Relaxed structures from a DFT study of GaCl3 adsorbed on bare Rh(111)

They can include metastable forms and reference structures, such as a clean host or a free molecule. Learned potentials proposed many of the starting structures, and made any amorphous part.

A slab (Cl3GaRh64), relaxed in r2SCAN+rVV10 with the first 32 atoms held:
68
Lattice="10.7142 0 0 -5.3571 9.2788 0 0 0 27" pbc="T T F"
Rh 0 1.546 5
Rh 2.679 1.546 5
Rh 5.357 1.546 5
Rh 8.036 1.546 5
Rh -1.339 3.866 5
Rh 1.339 3.866 5
Rh 4.018 3.866 5
Rh 6.696 3.866 5
Rh -2.679 6.186 5
Rh 0 6.186 5
Rh 2.679 6.186 5
Rh 5.357 6.186 5
Rh -4.018 8.506 5
Rh -1.339 8.506 5
Rh 1.339 8.506 5
Rh 4.018 8.506 5
Rh 1.339 0.773 7.187
Rh 4.018 0.773 7.187
Rh 6.696 0.773 7.187
Rh 9.375 0.773 7.187
Rh 0 3.093 7.187
Rh 2.679 3.093 7.187
Rh 5.357 3.093 7.187
Rh 8.036 3.093 7.187
Rh -1.339 5.413 7.187
Rh 1.339 5.413 7.187
Rh 4.018 5.413 7.187
Rh 6.696 5.413 7.187
Rh -2.679 7.732 7.187
Rh 0 7.732 7.187
Rh 2.679 7.732 7.187
Rh 5.357 7.732 7.187
Rh 10.704 0.003 9.338
Rh 1.334 2.329 9.334
Rh 4.014 2.324 9.336
Rh 6.697 2.322 9.334
Rh -0.001 4.641 9.337
Rh 2.666 4.646 9.35
Rh 5.357 4.639 9.335
Rh -1.349 6.961 9.32
Rh 1.347 6.959 9.341
Rh 6.695 6.952 9.337
Rh -2.679 9.277 9.335
Rh 0 9.273 9.336
Rh 2.672 9.276 9.34
Rh -1.342 2.329 9.351
Rh -2.66 4.631 9.368
Rh 4 6.951 9.361
Rh -0.003 1.52 11.488
Rh 2.675 1.54 11.486
Rh 5.349 1.547 11.486
Rh 8.022 1.545 11.486
Rh 1.35 3.846 11.486
Rh 4.027 3.851 11.485
Rh 6.68 3.866 11.491
Rh -2.702 6.209 11.491
Rh -0.024 6.221 11.455
Rh 5.363 6.19 11.489
Rh -4.026 8.507 11.488
Rh -1.358 8.518 11.493
Rh 1.33 8.527 11.497
Rh 4.013 8.511 11.488
Rh -1.342 3.871 11.58
Rh 2.678 6.181 11.585
Ga 0.119 6.003 13.791
Cl -0.729 3.75 13.901
Cl 2.491 5.754 13.944
Cl -0.508 6.958 15.589

A slab (Cl3GaRh64), relaxed in r2SCAN+rVV10 with the first 32 atoms held:
68
Lattice="10.7142 0 0 -5.3571 9.2788 0 0 0 27" pbc="T T F"
Rh 0 1.546 5
Rh 2.679 1.546 5
Rh 5.357 1.546 5
Rh 8.036 1.546 5
Rh -1.339 3.866 5
Rh 1.339 3.866 5
Rh 4.018 3.866 5
Rh 6.696 3.866 5
Rh -2.679 6.186 5
Rh 0 6.186 5
Rh 2.679 6.186 5
Rh 5.357 6.186 5
Rh -4.018 8.506 5
Rh -1.339 8.506 5
Rh 1.339 8.506 5
Rh 4.018 8.506 5
Rh 1.339 0.773 7.187
Rh 4.018 0.773 7.187
Rh 6.696 0.773 7.187
Rh 9.375 0.773 7.187
Rh 0 3.093 7.187
Rh 2.679 3.093 7.187
Rh 5.357 3.093 7.187
Rh 8.036 3.093 7.187
Rh -1.339 5.413 7.187
Rh 1.339 5.413 7.187
Rh 4.018 5.413 7.187
Rh 6.696 5.413 7.187
Rh -2.679 7.732 7.187
Rh 0 7.732 7.187
Rh 2.679 7.732 7.187
Rh 5.357 7.732 7.187
Rh 2.681 0.004 9.347
Rh -1.339 2.321 9.348
Rh 1.333 2.322 9.328
Rh 4.008 2.309 9.344
Rh 6.693 2.321 9.338
Rh -2.67 4.641 9.33
Rh 2.664 4.638 9.345
Rh -4.016 6.973 9.321
Rh 1.333 6.965 9.324
Rh 4.012 6.961 9.332
Rh -0.003 9.276 9.33
Rh 0 0.011 9.355
Rh 8.027 0.015 9.368
Rh -0.014 4.632 9.378
Rh 5.369 4.628 9.352
Rh -1.344 6.96 9.357
Rh 0.007 1.521 11.53
Rh 2.687 1.548 11.547
Rh 5.328 1.532 11.487
Rh 8.022 1.502 11.524
Rh -1.341 3.893 11.514
Rh 1.347 3.886 11.537
Rh 4.027 3.885 11.471
Rh 6.645 3.894 11.527
Rh -2.735 6.197 11.512
Rh 0.046 6.184 11.523
Rh 2.676 6.199 11.486
Rh 5.339 6.196 11.482
Rh -4.039 8.484 11.477
Rh -1.335 8.549 11.523
Rh 1.343 8.505 11.489
Rh 4.008 8.489 11.49
Cl 1.336 2.323 13.399
Cl 7.996 3.077 13.351
Ga -1.341 6.961 13.4
Cl -1.401 6.881 15.517

A slab (Cl3GaRh64), relaxed in rev-vdW-DF2 with the first 32 atoms held:
68
Lattice="10.7806 0 0 -5.3903 9.3363 0 0 0 27.1674" pbc="T T F"
Rh 0 1.556 5.031
Rh 2.696 1.556 5.031
Rh 5.39 1.556 5.031
Rh 8.086 1.556 5.031
Rh -1.347 3.89 5.031
Rh 1.347 3.89 5.031
Rh 4.043 3.89 5.031
Rh 6.737 3.89 5.031
Rh -2.696 6.224 5.031
Rh 0 6.224 5.031
Rh 2.696 6.224 5.031
Rh 5.39 6.224 5.031
Rh -4.043 8.559 5.031
Rh -1.347 8.559 5.031
Rh 1.347 8.559 5.031
Rh 4.043 8.559 5.031
Rh 1.347 0.778 7.232
Rh 4.043 0.778 7.232
Rh 6.737 0.778 7.232
Rh 9.433 0.778 7.232
Rh 0 3.112 7.232
Rh 2.696 3.112 7.232
Rh 5.39 3.112 7.232
Rh 8.086 3.112 7.232
Rh -1.347 5.447 7.232
Rh 1.347 5.447 7.232
Rh 4.043 5.447 7.232
Rh 6.738 5.447 7.232
Rh -2.696 7.78 7.232
Rh 0 7.78 7.232
Rh 2.696 7.78 7.232
Rh 5.39 7.78 7.232
Rh -0.006 0.012 9.394
Rh 2.692 0.004 9.395
Rh 5.385 0.001 9.392
Rh 8.078 0.006 9.398
Rh -1.348 2.34 9.39
Rh 1.338 2.35 9.407
Rh 4.035 2.34 9.393
Rh 6.736 2.34 9.393
Rh -2.695 4.675 9.392
Rh 0.002 4.678 9.437
Rh 2.677 4.669 9.413
Rh 5.385 4.669 9.398
Rh -4.041 7 9.395
Rh -1.346 6.997 9.405
Rh 1.334 6.996 9.413
Rh 4.031 7.003 9.396
Rh -0.017 1.541 11.557
Rh 2.697 1.543 11.554
Rh 5.388 1.563 11.556
Rh 8.076 1.562 11.563
Rh -1.375 3.883 11.576
Rh 1.369 3.872 11.636
Rh 4.059 3.898 11.558
Rh 6.727 3.894 11.562
Rh -2.735 6.234 11.562
Rh 2.709 6.241 11.557
Rh 5.381 6.233 11.56
Rh -0.017 6.264 11.629
Rh -4.059 8.562 11.558
Rh -1.369 8.583 11.556
Rh 1.355 8.579 11.554
Rh 4.037 8.563 11.561
Ga -0.868 4.209 13.891
Cl 1.464 3.588 14.014
Cl -0.341 6.581 13.982
Cl -1.758 3.704 15.788

A slab (Cl3GaRh64), relaxed in vdW-DF2 with the first 32 atoms held:
68
Lattice="11.1738 0 0 -5.5869 9.6768 0 0 0 28.1583" pbc="T T F"
Rh 0 1.612 5.215
Rh 2.794 1.612 5.215
Rh 5.587 1.612 5.215
Rh 8.381 1.612 5.215
Rh -1.396 4.032 5.215
Rh 1.396 4.032 5.215
Rh 4.19 4.032 5.215
Rh 6.983 4.032 5.215
Rh -2.794 6.451 5.215
Rh 0 6.451 5.215
Rh 2.794 6.451 5.215
Rh 5.587 6.451 5.215
Rh -4.19 8.871 5.215
Rh -1.396 8.871 5.215
Rh 1.396 8.871 5.215
Rh 4.19 8.871 5.215
Rh 1.396 0.806 7.495
Rh 4.19 0.806 7.495
Rh 6.983 0.806 7.495
Rh 9.777 0.806 7.495
Rh 0 3.226 7.495
Rh 2.794 3.226 7.495
Rh 5.587 3.226 7.495
Rh 8.381 3.226 7.495
Rh -1.396 5.645 7.495
Rh 1.396 5.645 7.495
Rh 4.19 5.645 7.495
Rh 6.983 5.645 7.495
Rh -2.794 8.064 7.495
Rh 0 8.064 7.495
Rh 2.794 8.064 7.495
Rh 5.587 8.064 7.495
Rh -0.008 0.012 9.73
Rh 2.79 0.003 9.731
Rh 8.373 0.006 9.736
Rh -1.395 2.431 9.733
Rh 1.386 2.437 9.745
Rh 4.183 2.424 9.73
Rh 6.984 2.425 9.73
Rh -2.785 4.843 9.733
Rh 5.583 4.838 9.736
Rh -1.391 7.248 9.744
Rh -4.187 7.252 9.73
Rh 4.176 7.256 9.733
Rh -0.004 9.676 9.729
Rh 0.003 4.846 9.787
Rh 2.771 4.837 9.757
Rh 1.379 7.247 9.758
Rh -0.017 1.587 11.968
Rh 2.798 1.592 11.968
Rh 5.587 1.62 11.974
Rh 8.37 1.619 11.981
Rh -1.429 4.021 12.039
Rh 4.213 4.041 11.974
Rh 6.974 4.036 11.98
Rh -2.842 6.465 11.973
Rh 2.809 6.468 11.976
Rh 5.576 6.459 11.977
Rh -4.21 8.872 11.974
Rh -1.421 8.902 11.969
Rh 1.408 8.895 11.972
Rh 4.185 8.872 11.979
Rh 1.427 4.005 12.069
Rh -0.022 6.504 12.064
Ga -0.993 4.277 14.441
Cl 1.454 3.659 14.527
Cl -0.391 6.742 14.506
Cl -1.842 3.785 16.411

A slab (Cl3GaRh64), relaxed in rev-vdW-DF2 with the first 32 atoms held:
68
Lattice="10.7806 0 0 -5.3903 9.3363 0 0 0 27.1674" pbc="T T F"
Rh 0 1.556 5.031
Rh 2.696 1.556 5.031
Rh 5.39 1.556 5.031
Rh 8.086 1.556 5.031
Rh -1.347 3.89 5.031
Rh 1.347 3.89 5.031
Rh 4.043 3.89 5.031
Rh 6.737 3.89 5.031
Rh -2.696 6.224 5.031
Rh 0 6.224 5.031
Rh 2.696 6.224 5.031
Rh 5.39 6.224 5.031
Rh -4.043 8.559 5.031
Rh -1.347 8.559 5.031
Rh 1.347 8.559 5.031
Rh 4.043 8.559 5.031
Rh 1.347 0.778 7.232
Rh 4.043 0.778 7.232
Rh 6.737 0.778 7.232
Rh 9.433 0.778 7.232
Rh 0 3.112 7.232
Rh 2.696 3.112 7.232
Rh 5.39 3.112 7.232
Rh 8.086 3.112 7.232
Rh -1.347 5.447 7.232
Rh 1.347 5.447 7.232
Rh 4.043 5.447 7.232
Rh 6.738 5.447 7.232
Rh -2.696 7.78 7.232
Rh 0 7.78 7.232
Rh 2.696 7.78 7.232
Rh 5.39 7.78 7.232
Rh 2.692 -0.001 9.394
Rh 5.38 0.004 9.396
Rh 1.36 2.327 9.417
Rh 4.04 2.333 9.397
Rh 6.72 2.334 9.423
Rh -1.349 2.354 9.417
Rh -0.008 4.672 9.387
Rh 2.691 4.671 9.389
Rh 5.39 4.67 9.387
Rh 8.08 4.675 9.396
Rh -4.029 6.995 9.44
Rh -1.359 7.018 9.429
Rh 1.327 6.998 9.42
Rh 4.043 7.007 9.39
Rh 2.695 9.334 9.393
Rh 5.384 9.333 9.386
Rh -0.02 1.558 11.558
Rh 2.649 1.586 11.6
Rh 5.429 1.578 11.597
Rh 8.089 1.554 11.557
Rh -1.351 3.845 11.589
Rh 1.366 3.889 11.553
Rh 4.028 3.925 11.556
Rh 6.705 3.877 11.554
Rh 0.043 6.239 11.591
Rh 2.688 6.229 11.557
Rh 5.326 6.196 11.584
Rh -4.077 8.611 11.577
Rh -1.342 8.563 11.58
Rh 1.378 8.55 11.556
Rh 4.025 8.572 11.567
Rh -2.727 6.231 11.671
Cl 4.048 0.811 13.431
Cl -1.28 5.399 13.442
Ga 6.432 7.163 13.528
Cl 6.602 7.138 15.665

A slab (Cl3GaRh64), relaxed in vdW-DF2 with the first 32 atoms held:
68
Lattice="11.1738 0 0 -5.5869 9.6768 0 0 0 28.1583" pbc="T T F"
Rh 0 1.612 5.215
Rh 2.794 1.612 5.215
Rh 5.587 1.612 5.215
Rh 8.381 1.612 5.215
Rh -1.396 4.032 5.215
Rh 1.396 4.032 5.215
Rh 4.19 4.032 5.215
Rh 6.983 4.032 5.215
Rh -2.794 6.451 5.215
Rh 0 6.451 5.215
Rh 2.794 6.451 5.215
Rh 5.587 6.451 5.215
Rh -4.19 8.871 5.215
Rh -1.396 8.871 5.215
Rh 1.396 8.871 5.215
Rh 4.19 8.871 5.215
Rh 1.396 0.806 7.495
Rh 4.19 0.806 7.495
Rh 6.983 0.806 7.495
Rh 9.777 0.806 7.495
Rh 0 3.226 7.495
Rh 2.794 3.226 7.495
Rh 5.587 3.226 7.495
Rh 8.381 3.226 7.495
Rh -1.396 5.645 7.495
Rh 1.396 5.645 7.495
Rh 4.19 5.645 7.495
Rh 6.983 5.645 7.495
Rh -2.794 8.064 7.495
Rh 0 8.064 7.495
Rh 2.794 8.064 7.495
Rh 5.587 8.064 7.495
Rh 5.574 0.005 9.732
Rh 4.186 2.418 9.736
Rh -2.799 4.846 9.732
Rh -0.01 4.843 9.723
Rh 2.79 4.841 9.724
Rh 5.587 4.844 9.725
Rh 4.193 7.262 9.725
Rh -2.799 9.675 9.733
Rh 2.793 9.675 9.726
Rh 5.582 9.672 9.72
Rh -1.399 2.447 9.764
Rh 1.416 2.408 9.763
Rh 6.959 2.418 9.769
Rh -4.172 7.247 9.797
Rh -1.411 7.279 9.777
Rh 1.37 7.251 9.767
Rh -0.023 1.612 11.979
Rh 5.638 1.641 12.02
Rh 8.384 1.609 11.977
Rh 2.733 1.651 12.027
Rh -1.4 3.973 12.008
Rh 1.419 4.033 11.966
Rh 6.946 4.019 11.967
Rh 4.174 4.074 11.971
Rh 5.509 6.419 12.027
Rh 0.058 6.472 12.012
Rh 2.788 6.456 11.978
Rh -4.232 8.933 12.01
Rh -1.389 8.871 11.992
Rh 1.432 8.863 11.971
Rh 4.168 8.888 11.978
Rh -2.835 6.46 12.106
Cl 4.195 0.847 13.954
Cl -1.314 5.587 13.969
Ga 6.662 7.431 14.011
Cl 6.81 7.413 16.199
